Relaxed point defects in BiSb3Te6 (R3m)

Each is one defect in a periodic cell, named by the atoms that it adds and removes. Nearby atoms may have rearranged, and its site needn't be the most stable one. Unless it was free, the lattice is the bulk crystal's, which may come from another functional.

Mo in place of one Sb atom (Bi7MoSb20Te42, atomic moments summing to 2.5 μB), loosely relaxed in r2SCAN+rVV10:
70
Lattice="-8.6208 -7.4658 0 2.1552 -11.1987 0 0 -2.4886 20.7558" pbc="T T T"
Te -6.476 -13.685 1.743
Te -2.167 -13.687 1.748
Te -6.484 -6.225 1.741
Te -2.179 -6.218 1.747
Te -0.017 -2.487 1.749
Te -0.019 -9.955 1.751
Te -4.33 -9.948 1.753
Te -6.436 -16.181 4.719
Te -4.281 -12.434 4.741
Te 0.021 -12.435 4.735
Te -2.15 -8.711 4.731
Te -4.304 -4.978 4.742
Te 0.028 -4.989 4.733
Te -6.457 -8.72 4.756
Sb -6.484 -18.646 6.436
Sb -4.299 -14.942 6.435
Sb -2.192 -11.227 6.39
Sb -6.495 -11.142 6.42
Sb -4.271 -7.471 6.429
Sb 0.009 -7.46 6.429
Sb -2.153 -3.729 6.441
Te -2.153 -13.683 8.381
Te -4.319 -9.94 8.372
Te -2.148 -6.223 8.377
Te 0.004 -2.486 8.383
Te -4.431 -17.348 8.484
Te -6.47 -13.833 8.491
Te 0.129 -9.878 8.496
Mo -6.475 -16.175 10.187
Sb -4.306 -4.972 10.35
Sb -4.314 -12.466 10.352
Sb 0.001 -12.433 10.357
Sb -6.47 -8.711 10.361
Sb -2.158 -8.733 10.362
Sb 0.015 -4.989 10.361
Te -6.481 -18.455 11.861
Te -4.492 -15.013 11.859
Te 0.156 -7.564 11.873
Te -4.309 -7.453 12.049
Te -6.481 -11.193 12.056
Te -2.162 -11.219 12.058
Te -2.166 -3.728 12.054
Te -4.301 -17.419 14.972
Te -6.446 -13.697 14.971
Te -2.146 -13.697 14.98
Te -4.29 -9.955 14.985
Te 0.028 -9.955 14.973
Te -2.119 -6.234 14.963
Te 0.021 -2.473 14.981
Sb -6.46 -16.171 16.664
Sb -2.147 -16.18 16.655
Sb -4.31 -12.443 16.664
Sb -0.002 -12.436 16.665
Sb -6.459 -8.704 16.669
Sb -2.138 -8.71 16.665
Sb 0.006 -4.971 16.652
Te -6.467 -18.657 18.645
Te -4.311 -14.929 18.64
Te -0.007 -14.925 18.636
Te -6.472 -11.192 18.64
Te -2.163 -11.193 18.642
Te -4.307 -7.463 18.643
Te -0.001 -7.461 18.644
Bi -4.307 -17.431 20.722
Bi -6.468 -13.697 20.728
Bi -2.162 -13.702 20.725
Bi -4.317 -9.965 20.717
Bi -0.003 -9.97 20.727
Bi -2.153 -6.237 20.724
Bi -0.007 -2.502 20.716

Mo in place of one Sb atom (Bi7MoSb20Te42, charge +2, atomic moments summing to 1.1 μB), loosely relaxed in r2SCAN+rVV10:
70
Lattice="-8.6208 -7.4658 0 2.1552 -11.1987 0 0 -2.4886 20.7558" pbc="T T T"
Te -6.494 -13.702 1.74
Te -2.17 -13.675 1.749
Te -0.001 -9.955 1.75
Te -2.178 -6.223 1.738
Te -4.341 -9.941 1.756
Te -6.499 -6.23 1.757
Te -0.017 -2.47 1.754
Te -4.316 -12.448 4.708
Te -2.166 -8.71 4.707
Te 0.022 -4.989 4.706
Te -4.292 -4.945 4.684
Te -6.441 -16.403 4.924
Te 0.205 -12.353 4.9
Te -6.655 -8.612 4.91
Sb -4.261 -14.939 6.402
Sb -6.484 -11.226 6.413
Sb -2.162 -11.193 6.4
Sb -0.027 -7.469 6.41
Sb -4.312 -7.445 6.392
Sb -2.137 -3.724 6.379
Mo -6.455 -18.656 6.542
Te -4.453 -17.506 8.244
Te 0.137 -10.021 8.236
Te 0.007 -2.307 8.234
Te -6.463 -13.699 8.363
Te -2.141 -13.693 8.364
Te -4.316 -9.942 8.371
Te -2.137 -6.25 8.367
Sb -4.312 -12.449 10.305
Sb -0.007 -12.424 10.346
Sb -2.221 -8.713 10.343
Sb 0.059 -5.04 10.341
Sb -6.464 -16.205 10.361
Sb -2.126 -16.132 10.369
Sb -6.483 -8.709 10.356
Te -4.342 -14.929 12.029
Te -6.468 -11.191 12.031
Te -2.161 -11.218 12.023
Te -4.326 -7.45 12.036
Te -0.02 -7.453 12.012
Te -2.17 -3.726 11.995
Te -6.51 -18.663 12.069
Te -4.298 -17.421 14.963
Te -6.456 -13.682 14.958
Te -2.135 -13.696 14.958
Te -4.275 -9.948 14.967
Te 0.016 -9.945 14.985
Te -2.139 -6.224 14.956
Te 0.027 -2.491 14.97
Sb -2.146 -16.17 16.648
Sb -4.306 -12.439 16.645
Sb 0.009 -4.971 16.648
Sb -6.462 -16.165 16.666
Sb 0.003 -12.44 16.658
Sb -6.453 -8.702 16.658
Sb -2.147 -8.698 16.67
Te -6.469 -18.657 18.61
Te -4.307 -14.927 18.628
Te -0.008 -14.93 18.62
Te -6.461 -11.196 18.608
Te -2.167 -11.201 18.612
Te -4.306 -7.459 18.629
Te 0.004 -7.458 18.629
Bi -4.315 -17.432 20.734
Bi -6.474 -13.698 20.735
Bi -2.167 -13.689 20.732
Bi -4.327 -9.958 20.72
Bi -0.009 -9.969 20.712
Bi -2.16 -6.226 20.733
Bi -0.01 -2.502 20.715

Mo in place of one Sb atom (Bi7MoSb20Te42, charge +3), relaxed in HSE06:
70
Lattice="-8.6208 -7.4658 0 2.1552 -11.1987 0 0 -2.4886 20.7558" pbc="T T T"
Te -6.491 -13.697 1.683
Te -2.191 -13.681 1.698
Te -4.331 -9.954 1.696
Te -0.007 -9.951 1.707
Te -6.494 -6.237 1.706
Te -2.182 -6.225 1.697
Te -0.02 -2.478 1.708
Te -4.282 -4.923 4.735
Te -4.317 -12.445 4.818
Te -2.197 -8.661 4.792
Te 0.012 -5.001 4.767
Te -6.431 -16.462 5.028
Te 0.25 -12.311 5.016
Te -6.692 -8.597 5.031
Sb -4.24 -14.94 6.415
Sb -6.533 -11.25 6.445
Sb -0.018 -7.474 6.443
Sb -4.292 -7.394 6.428
Sb -2.131 -3.71 6.385
Sb -2.181 -11.158 6.458
Mo -6.421 -18.667 6.551
Te -4.528 -17.519 8.203
Te 0.193 -10.049 8.189
Te -0.009 -2.249 8.184
Te -2.152 -13.697 8.341
Te -4.297 -9.959 8.348
Te -2.145 -6.26 8.321
Te -6.467 -13.698 8.353
Sb -2.136 -16.144 10.343
Sb -4.302 -12.463 10.269
Sb -0.016 -12.43 10.319
Sb -6.504 -8.703 10.32
Sb -2.217 -8.741 10.313
Sb 0.089 -5.05 10.331
Sb -6.481 -16.219 10.358
Te -2.188 -3.737 11.917
Te -6.5 -18.685 12.022
Te -4.376 -14.943 11.966
Te -6.471 -11.161 11.957
Te -2.155 -11.235 11.966
Te -4.344 -7.474 11.959
Te -0.012 -7.454 11.973
Te -4.291 -17.43 15.031
Te -6.448 -13.683 15.032
Te -2.132 -13.695 15.027
Te -4.278 -9.961 15.037
Te 0.029 -9.95 15.042
Te -2.144 -6.23 15.021
Te 0.038 -2.491 15.043
Sb -6.462 -16.172 16.696
Sb -2.149 -16.168 16.681
Sb -4.3 -12.441 16.682
Sb 0.007 -12.441 16.695
Sb -6.453 -8.709 16.695
Sb -2.146 -8.703 16.698
Sb 0.014 -4.975 16.677
Te -6.471 -18.66 18.616
Te -4.303 -14.932 18.637
Te -0.003 -14.929 18.622
Te -6.466 -11.203 18.612
Te -2.159 -11.202 18.61
Te -4.294 -7.466 18.626
Te 0.004 -7.462 18.625
Bi -4.317 -17.434 20.716
Bi -6.472 -13.701 20.716
Bi -2.161 -13.698 20.712
Bi -4.324 -9.965 20.702
Bi -0.007 -9.969 20.699
Bi -2.172 -6.232 20.719
Bi -0.014 -2.505 20.705

Mo in place of one Sb atom (Bi7MoSb20Te42, charge +2, atomic moments summing to 1.2 μB), relaxed in HSE06:
70
Lattice="-8.6208 -7.4658 0 2.1552 -11.1987 0 0 -2.4886 20.7558" pbc="T T T"
Te -6.499 -13.686 1.678
Te -2.191 -13.684 1.691
Te -4.329 -9.95 1.693
Te -0.012 -9.949 1.69
Te -6.496 -6.227 1.695
Te -2.18 -6.221 1.694
Te -0.025 -2.477 1.691
Te -4.299 -4.956 4.744
Te -4.31 -12.449 4.774
Te -2.146 -8.703 4.767
Te 0.023 -4.98 4.774
Te -6.445 -16.398 4.997
Te 0.2 -12.358 4.974
Te -6.64 -8.613 4.984
Sb -4.281 -14.956 6.411
Sb -6.485 -11.206 6.429
Sb -2.146 -11.195 6.411
Sb -0.014 -7.471 6.439
Sb -4.32 -7.45 6.422
Sb -2.143 -3.705 6.403
Mo -6.453 -18.66 6.606
Te -4.462 -17.505 8.244
Te 0.144 -10.029 8.233
Te 0.009 -2.3 8.235
Te -6.461 -13.697 8.371
Te -2.15 -13.694 8.359
Te -4.314 -9.943 8.375
Te -2.135 -6.251 8.376
Sb -6.459 -16.207 10.326
Sb -2.128 -16.13 10.342
Sb -4.312 -12.448 10.282
Sb -0.011 -12.423 10.311
Sb -6.488 -8.713 10.314
Sb -2.225 -8.707 10.317
Sb 0.059 -5.048 10.307
Te -2.194 -3.722 11.931
Te -6.518 -18.668 12.002
Te -4.351 -14.933 11.968
Te -6.473 -11.182 11.967
Te -2.154 -11.225 11.961
Te -4.325 -7.461 11.974
Te -0.017 -7.443 11.951
Te -4.287 -17.425 15.022
Te -6.449 -13.68 15.021
Te -2.131 -13.688 15.024
Te -4.275 -9.951 15.026
Te 0.024 -9.95 15.039
Te -2.135 -6.222 15.021
Te 0.033 -2.489 15.031
Sb -6.457 -16.169 16.686
Sb -2.144 -16.165 16.676
Sb -4.303 -12.437 16.674
Sb 0.008 -12.438 16.685
Sb -6.449 -8.703 16.682
Sb -2.146 -8.702 16.689
Sb 0.012 -4.968 16.673
Te -6.466 -18.656 18.606
Te -4.307 -14.925 18.623
Te -0.003 -14.929 18.615
Te -6.461 -11.194 18.608
Te -2.161 -11.199 18.608
Te -4.307 -7.46 18.621
Te 0.004 -7.46 18.62
Bi -4.322 -17.431 20.709
Bi -6.474 -13.697 20.707
Bi -2.165 -13.696 20.706
Bi -4.323 -9.962 20.699
Bi -0.012 -9.966 20.693
Bi -2.168 -6.231 20.708
Bi -0.012 -2.502 20.696

Mo in place of one Sb atom (Bi7MoSb20Te42, charge +1, atomic moments summing to 1.9 μB), relaxed in HSE06:
70
Lattice="-8.6208 -7.4658 0 2.1552 -11.1987 0 0 -2.4886 20.7558" pbc="T T T"
Te -6.495 -13.69 1.679
Te -2.183 -13.692 1.69
Te -4.337 -9.962 1.696
Te -0.017 -9.951 1.7
Te -6.49 -6.223 1.683
Te -2.177 -6.227 1.697
Te -0.021 -2.477 1.696
Te -4.29 -4.974 4.745
Te -4.286 -12.469 4.777
Te -2.155 -8.722 4.76
Te 0.022 -4.963 4.767
Te -6.428 -16.391 4.99
Te 0.194 -12.346 4.982
Te -6.622 -8.597 4.967
Sb -4.285 -14.95 6.417
Sb -6.477 -11.176 6.414
Sb -2.142 -11.195 6.424
Sb 0.01 -7.472 6.421
Sb -4.309 -7.45 6.416
Sb -2.141 -3.717 6.404
Mo -6.454 -18.667 6.626
Te -0.001 -2.33 8.245
Te -4.464 -17.519 8.257
Te 0.135 -10.033 8.267
Te -6.469 -13.705 8.375
Te -2.157 -13.681 8.379
Te -4.316 -9.943 8.373
Te -2.141 -6.226 8.377
Sb -6.454 -16.195 10.303
Sb -2.126 -16.134 10.34
Sb -4.319 -12.45 10.281
Sb -0.02 -12.421 10.309
Sb -6.504 -8.72 10.314
Sb -2.216 -8.708 10.302
Sb 0.028 -5.04 10.314
Te -0.02 -7.458 11.938
Te -6.508 -18.667 11.993
Te -4.339 -14.918 11.969
Te -6.498 -11.175 11.974
Te -2.171 -11.204 11.955
Te -4.331 -7.475 11.959
Te -2.21 -3.747 11.951
Te -4.286 -17.421 15.034
Te -6.451 -13.686 15.032
Te -2.136 -13.689 15.041
Te -4.281 -9.959 15.043
Te 0.024 -9.964 15.045
Te -2.137 -6.233 15.038
Te 0.028 -2.498 15.037
Sb -6.458 -16.172 16.692
Sb -2.146 -16.17 16.689
Sb -4.307 -12.441 16.689
Sb 0.007 -12.444 16.693
Sb -6.45 -8.707 16.688
Sb -2.142 -8.713 16.699
Sb 0.007 -4.973 16.681
Te -6.468 -18.655 18.621
Te -4.311 -14.928 18.629
Te -0.008 -14.935 18.629
Te -6.471 -11.189 18.622
Te -2.161 -11.208 18.618
Te -4.308 -7.469 18.63
Te -0.001 -7.468 18.629
Bi -4.313 -17.435 20.697
Bi -6.472 -13.701 20.708
Bi -2.161 -13.702 20.711
Bi -4.32 -9.967 20.703
Bi -0.008 -9.971 20.695
Bi -2.159 -6.234 20.711
Bi -0.011 -2.502 20.698

Mo in place of one Sb atom (Bi7MoSb20Te42, atomic moments summing to 2.6 μB), relaxed in HSE06:
70
Lattice="-8.6208 -7.4658 0 2.1552 -11.1987 0 0 -2.4886 20.7558" pbc="T T T"
Te -6.489 -13.691 1.678
Te -2.178 -13.686 1.682
Te -4.334 -9.955 1.694
Te -0.021 -9.957 1.687
Te -6.489 -6.221 1.687
Te -2.173 -6.224 1.687
Te -0.022 -2.487 1.689
Te -4.295 -12.448 4.774
Te -2.149 -8.714 4.772
Te -4.3 -4.968 4.768
Te 0.018 -4.975 4.774
Te -6.452 -16.384 4.974
Te 0.178 -12.363 4.981
Te -6.62 -8.604 4.96
Sb -4.319 -14.956 6.416
Sb -6.478 -11.171 6.413
Sb -2.149 -11.205 6.427
Sb -4.317 -7.453 6.422
Sb 0.008 -7.468 6.425
Sb -2.154 -3.702 6.432
Mo -6.458 -18.665 6.63
Te -4.452 -17.499 8.264
Te 0.129 -10.033 8.278
Te 0.007 -2.327 8.272
Te -6.47 -13.688 8.381
Te -2.161 -13.688 8.381
Te -4.318 -9.951 8.389
Te -2.149 -6.24 8.391
Sb -6.443 -16.202 10.29
Sb -4.314 -12.451 10.289
Sb -0.016 -12.431 10.288
Sb -6.479 -8.725 10.294
Sb -2.201 -8.701 10.307
Sb 0.029 -5.046 10.307
Sb -4.267 -4.95 10.347
Te -0.009 -7.443 11.944
Te -6.499 -18.663 11.97
Te -4.336 -14.938 11.961
Te -6.5 -11.183 11.962
Te -2.165 -11.2 11.952
Te -4.308 -7.471 11.962
Te -2.197 -3.739 11.955
Te -4.287 -17.426 15.038
Te -6.449 -13.687 15.041
Te -2.14 -13.691 15.04
Te -4.285 -9.966 15.038
Te 0.02 -9.957 15.043
Te -2.132 -6.227 15.039
Te 0.02 -2.491 15.041
Sb -6.459 -16.173 16.695
Sb -2.149 -16.17 16.691
Sb -4.308 -12.44 16.688
Sb 0.003 -12.442 16.691
Sb -6.452 -8.708 16.687
Sb -2.144 -8.712 16.693
Sb 0.004 -4.973 16.686
Te -6.468 -18.662 18.622
Te -4.315 -14.934 18.627
Te -0.01 -14.925 18.629
Te -6.47 -11.194 18.626
Te -2.164 -11.193 18.624
Te -4.313 -7.463 18.628
Te -0.004 -7.466 18.627
Bi -4.31 -17.438 20.696
Bi -6.468 -13.702 20.706
Bi -2.16 -13.7 20.7
Bi -4.319 -9.968 20.699
Bi -0.002 -9.975 20.69
Bi -2.156 -6.238 20.699
Bi -0.004 -2.506 20.696

Ti in place of one Sb atom (Bi7Sb20Te42Ti, charge +1), relaxed in r2SCAN+rVV10:
70
Lattice="-8.6208 -7.4658 0 2.1552 -11.1987 0 0 -2.4886 20.7558" pbc="T T T"
Te -6.479 -13.684 1.749
Te -6.485 -6.225 1.746
Te -2.168 -13.684 1.76
Te -4.328 -9.952 1.761
Te -0.017 -9.958 1.755
Te -2.177 -6.222 1.755
Te -0.015 -2.488 1.754
Te -6.436 -16.174 4.684
Te -4.286 -12.437 4.748
Te 0.029 -12.441 4.723
Te -6.454 -8.723 4.74
Te -2.142 -8.705 4.721
Te -4.307 -4.961 4.725
Te 0.013 -4.993 4.722
Sb -6.473 -18.64 6.39
Sb -4.303 -14.936 6.408
Sb -2.182 -11.223 6.396
Sb -6.513 -11.144 6.418
Sb 0.007 -7.464 6.388
Sb -4.269 -7.445 6.422
Sb -2.158 -3.722 6.444
Te -2.157 -13.679 8.386
Te -4.321 -9.925 8.398
Te -2.153 -6.22 8.382
Te 0 -2.489 8.387
Te -4.458 -17.35 8.484
Te -6.46 -13.859 8.495
Te 0.151 -9.875 8.489
Ti -6.489 -16.173 10.18
Sb -0.022 -12.428 10.35
Sb -6.468 -8.701 10.346
Sb -4.312 -4.988 10.334
Sb -4.321 -12.464 10.358
Sb -2.15 -8.738 10.362
Sb 0.026 -4.977 10.353
Te -6.488 -18.425 11.83
Te -4.51 -15.025 11.833
Te 0.184 -7.572 11.854
Te -6.48 -11.182 12.043
Te -4.298 -7.476 12.034
Te -2.167 -3.738 12.017
Te -2.17 -11.226 12.054
Te -4.298 -17.421 14.987
Te -6.447 -13.699 14.986
Te -2.14 -13.701 14.99
Te -4.288 -9.957 14.996
Te 0.028 -9.952 14.99
Te -2.122 -6.232 14.983
Te 0.02 -2.474 14.995
Sb -6.456 -16.172 16.68
Sb -2.144 -16.18 16.672
Sb -4.304 -12.446 16.672
Sb 0 -12.437 16.674
Sb -6.457 -8.704 16.68
Sb -2.138 -8.712 16.678
Sb 0.008 -4.97 16.668
Te -0.007 -14.927 18.647
Te -6.469 -11.196 18.648
Te -6.464 -18.659 18.656
Te -4.309 -14.928 18.651
Te -2.163 -11.197 18.653
Te -4.307 -7.462 18.654
Te -0.004 -7.463 18.658
Bi -4.306 -17.43 20.73
Bi -6.468 -13.697 20.734
Bi -2.16 -13.704 20.733
Bi -4.314 -9.968 20.724
Bi -0.002 -9.972 20.73
Bi -2.156 -6.237 20.734
Bi -0.003 -2.504 20.721

Ti in place of one Sb atom (Bi7Sb20Te42Ti, charge -1, atomic moments summing to 1.5 μB), relaxed in r2SCAN+rVV10:
70
Lattice="-8.6208 -7.4658 0 2.1552 -11.1987 0 0 -2.4886 20.7558" pbc="T T T"
Te -6.485 -13.678 1.737
Te -2.142 -13.694 1.715
Te -4.319 -9.957 1.724
Te -0.034 -9.97 1.714
Te -6.487 -6.219 1.736
Te -2.158 -6.22 1.718
Te -0.006 -2.472 1.702
Te -6.449 -16.178 4.708
Te -4.29 -12.444 4.704
Te 0.021 -12.444 4.702
Te -6.445 -8.712 4.703
Te -2.135 -8.716 4.702
Te -4.288 -4.976 4.702
Te 0.017 -4.973 4.71
Sb -6.465 -18.657 6.398
Sb -4.308 -14.919 6.402
Sb -6.465 -11.188 6.41
Sb -2.153 -11.191 6.404
Sb -4.311 -7.451 6.396
Sb -0.002 -7.457 6.402
Sb -2.152 -3.724 6.406
Te -4.308 -17.421 8.37
Te -6.463 -13.685 8.371
Te -2.152 -13.686 8.374
Te -4.306 -9.952 8.371
Te -0.001 -9.952 8.37
Te -2.156 -6.217 8.371
Te 0.003 -2.49 8.375
Sb -6.461 -16.184 10.342
Sb 0.011 -12.445 10.345
Sb -4.313 -4.985 10.346
Sb 0.01 -4.993 10.34
Sb -4.299 -12.449 10.354
Sb -6.459 -8.726 10.353
Sb -2.155 -8.715 10.352
Te -6.479 -18.652 12.048
Te -4.338 -14.929 12.049
Te -6.482 -11.208 12.047
Te -2.159 -11.185 12.049
Te -2.168 -3.731 12.034
Te -4.338 -7.458 12.054
Te -0.009 -7.471 12.05
Te -2.146 -13.681 14.974
Te -4.296 -9.97 14.988
Te -2.155 -6.228 14.989
Te 0.019 -2.497 14.991
Te -4.44 -17.34 15.129
Te -6.47 -13.874 15.153
Te 0.168 -9.877 15.167
Sb -2.163 -16.171 16.648
Sb -4.313 -12.486 16.661
Sb 0.009 -12.407 16.655
Sb -6.471 -8.688 16.651
Sb -2.154 -8.724 16.652
Sb 0.01 -4.993 16.678
Ti -6.446 -16.181 16.829
Te -6.464 -18.555 18.558
Te -4.399 -14.99 18.571
Te -6.466 -11.197 18.634
Te -2.162 -11.196 18.642
Te 0.087 -7.511 18.57
Te 0.004 -14.934 18.655
Te -4.322 -7.457 18.65
Bi -4.297 -17.431 20.717
Bi -6.451 -13.699 20.699
Bi -2.147 -13.694 20.691
Bi -8.611 -9.976 20.68
Bi -4.308 -9.959 20.697
Bi -0.001 -9.964 20.709
Bi -2.145 -6.229 20.67

Ti in place of one Sb atom (Bi7Sb20Te42Ti, atomic moments summing to 0.8 μB), relaxed in r2SCAN+rVV10:
70
Lattice="-8.6208 -7.4658 0 2.1552 -11.1987 0 0 -2.4886 20.7558" pbc="T T T"
Te -6.489 -13.679 1.74
Te -2.15 -13.689 1.717
Te -4.324 -9.955 1.717
Te -0.018 -9.955 1.695
Te -6.479 -6.203 1.719
Te -2.159 -6.221 1.714
Te -0.011 -2.469 1.7
Te -6.446 -16.179 4.709
Te -4.29 -12.443 4.702
Te 0.023 -12.443 4.702
Te -6.444 -8.711 4.703
Te -2.135 -8.714 4.702
Te -4.283 -4.974 4.703
Te 0.015 -4.97 4.712
Sb -6.461 -18.653 6.399
Sb -4.306 -14.917 6.4
Sb -6.465 -11.186 6.409
Sb -2.152 -11.188 6.402
Sb -0.002 -7.458 6.403
Sb -4.308 -7.449 6.397
Sb -2.151 -3.721 6.409
Te -4.304 -17.417 8.366
Te -6.465 -13.685 8.367
Te -2.151 -13.683 8.372
Te -4.307 -9.95 8.368
Te -0.002 -9.95 8.37
Te -2.158 -6.218 8.368
Te 0.004 -2.485 8.372
Sb -6.465 -16.185 10.338
Sb -4.3 -12.451 10.346
Sb 0.004 -12.448 10.346
Sb -2.163 -8.712 10.347
Sb -4.315 -4.984 10.343
Sb 0.005 -4.991 10.332
Sb -6.464 -8.723 10.353
Te -6.482 -18.647 12.042
Te -4.337 -14.927 12.04
Te -6.486 -11.208 12.037
Te -2.162 -11.184 12.042
Te -0.011 -7.463 12.036
Te -2.167 -3.729 12.032
Te -4.341 -7.451 12.053
Te -2.138 -13.674 14.969
Te -4.287 -9.958 14.972
Te -2.159 -6.229 14.964
Te 0.023 -2.487 14.969
Te -4.443 -17.323 15.121
Te -6.454 -13.884 15.164
Te 0.166 -9.862 15.168
Sb -2.158 -16.175 16.638
Sb 0.024 -12.412 16.644
Sb -6.467 -8.687 16.641
Sb -4.294 -12.464 16.652
Sb -2.164 -8.708 16.655
Sb 0 -4.991 16.659
Ti -6.446 -16.179 16.842
Te -6.459 -18.532 18.531
Te -4.408 -14.974 18.538
Te 0.096 -7.503 18.545
Te 0.006 -14.932 18.637
Te -6.468 -11.193 18.621
Te -2.158 -11.2 18.628
Te -4.324 -7.451 18.646
Bi -4.293 -17.419 20.72
Bi -6.458 -13.702 20.702
Bi -2.142 -13.679 20.699
Bi -8.601 -9.99 20.682
Bi -4.313 -9.963 20.685
Bi -0.007 -9.948 20.707
Bi -2.161 -6.231 20.681

Ti in place of one Sb atom (Bi7Sb20Te42Ti, charge +1), relaxed in HSE06:
70
Lattice="-8.6208 -7.4658 0 2.1552 -11.1987 0 0 -2.4886 20.7558" pbc="T T T"
Te -6.49 -13.69 1.671
Te -2.18 -13.679 1.677
Te -4.334 -9.952 1.687
Te -0.021 -9.952 1.677
Te -6.49 -6.22 1.677
Te -2.176 -6.221 1.682
Te -0.022 -2.483 1.681
Te -4.298 -12.44 4.809
Te -2.167 -8.697 4.782
Te -4.29 -4.957 4.766
Te 0.014 -4.991 4.778
Te -6.441 -16.437 4.989
Te 0.211 -12.347 4.986
Te -6.664 -8.592 4.966
Sb -4.286 -14.966 6.42
Sb -6.499 -11.193 6.421
Sb -2.149 -11.188 6.437
Sb 0.001 -7.483 6.434
Sb -4.321 -7.446 6.418
Sb -2.14 -3.708 6.416
Ti -6.444 -18.668 6.633
Te -4.472 -17.501 8.266
Te 0.154 -10.034 8.264
Te -0.009 -2.305 8.261
Te -6.465 -13.684 8.366
Te -2.162 -13.694 8.371
Te -4.311 -9.954 8.374
Te -2.147 -6.252 8.356
Sb -6.456 -16.209 10.332
Sb -4.309 -12.462 10.279
Sb -0.014 -12.44 10.321
Sb -6.484 -8.722 10.337
Sb -2.211 -8.727 10.309
Sb 0.06 -5.052 10.303
Sb -4.276 -4.947 10.335
Te -2.193 -3.736 11.942
Te -6.501 -18.666 12.012
Te -4.351 -14.938 11.966
Te -6.488 -11.179 11.971
Te -2.163 -11.214 11.964
Te -4.322 -7.48 11.967
Te -0.005 -7.444 11.954
Te -4.288 -17.423 15.036
Te -6.448 -13.684 15.039
Te -2.137 -13.691 15.036
Te -4.285 -9.962 15.037
Te 0.02 -9.952 15.04
Te -2.133 -6.223 15.035
Te 0.023 -2.488 15.041
Sb -6.461 -16.17 16.693
Sb -2.15 -16.168 16.688
Sb -4.306 -12.439 16.688
Sb 0.003 -12.44 16.689
Sb -6.455 -8.706 16.688
Sb -2.146 -8.706 16.69
Sb 0.007 -4.972 16.685
Te -6.47 -18.657 18.617
Te -4.314 -14.93 18.621
Te -0.009 -14.922 18.622
Te -6.468 -11.194 18.617
Te -2.162 -11.191 18.615
Te -4.311 -7.46 18.623
Te -0.003 -7.459 18.62
Bi -4.311 -17.434 20.694
Bi -6.47 -13.699 20.702
Bi -2.162 -13.696 20.693
Bi -4.319 -9.966 20.692
Bi -0.004 -9.972 20.687
Bi -2.16 -6.234 20.696
Bi -0.006 -2.504 20.688

Ti in place of one Sb atom (Bi7Sb20Te42Ti, atomic moments summing to 0.9 μB), relaxed in HSE06:
70
Lattice="-8.6208 -7.4658 0 2.1552 -11.1987 0 0 -2.4886 20.7558" pbc="T T T"
Te -6.491 -13.682 1.67
Te -2.18 -13.679 1.675
Te -4.33 -9.952 1.683
Te -0.024 -9.949 1.674
Te -6.492 -6.214 1.676
Te -2.174 -6.218 1.68
Te -0.022 -2.478 1.682
Te -4.287 -12.453 4.79
Te -2.149 -8.716 4.776
Te -4.301 -4.977 4.769
Te 0.018 -4.971 4.78
Te -6.575 -8.624 4.904
Te -6.451 -16.366 4.953
Te 0.15 -12.38 4.956
Sb -4.305 -14.965 6.42
Sb -6.474 -11.16 6.406
Sb -2.138 -11.209 6.425
Sb -4.332 -7.476 6.41
Sb 0.009 -7.479 6.435
Sb -2.147 -3.699 6.424
Ti -6.45 -18.665 6.623
Te -4.423 -17.48 8.301
Te 0.099 -10.009 8.305
Te 0 -2.343 8.285
Te -6.468 -13.685 8.373
Te -2.161 -13.689 8.375
Te -4.319 -9.951 8.391
Te -2.145 -6.24 8.394
Sb -6.445 -16.21 10.293
Sb -4.319 -12.459 10.295
Sb -0.015 -12.434 10.31
Sb -6.458 -8.725 10.311
Sb -2.182 -8.715 10.303
Sb 0.028 -5.055 10.298
Sb -4.275 -4.952 10.334
Te -0.009 -7.448 11.949
Te -6.502 -18.659 11.985
Te -4.344 -14.936 11.966
Te -6.483 -11.183 11.969
Te -2.166 -11.207 11.962
Te -4.314 -7.471 11.964
Te -2.19 -3.73 11.952
Te -4.29 -17.418 15.033
Te -6.449 -13.682 15.033
Te -2.141 -13.685 15.032
Te -4.286 -9.956 15.03
Te 0.017 -9.952 15.037
Te -2.133 -6.218 15.031
Te 0.021 -2.483 15.032
Sb -6.462 -16.168 16.688
Sb -2.151 -16.165 16.684
Sb -4.309 -12.433 16.68
Sb 0.002 -12.438 16.684
Sb -6.453 -8.702 16.68
Sb -2.146 -8.704 16.684
Sb 0.005 -4.967 16.676
Te -6.47 -18.654 18.613
Te -4.317 -14.925 18.615
Te -0.008 -14.92 18.62
Te -6.47 -11.187 18.618
Te -2.164 -11.186 18.614
Te -4.315 -7.455 18.621
Te -0.005 -7.455 18.618
Bi -4.311 -17.429 20.689
Bi -6.469 -13.695 20.697
Bi -2.162 -13.695 20.687
Bi -4.319 -9.963 20.691
Bi -0.004 -9.966 20.682
Bi -2.158 -6.23 20.693
Bi -0.006 -2.5 20.685
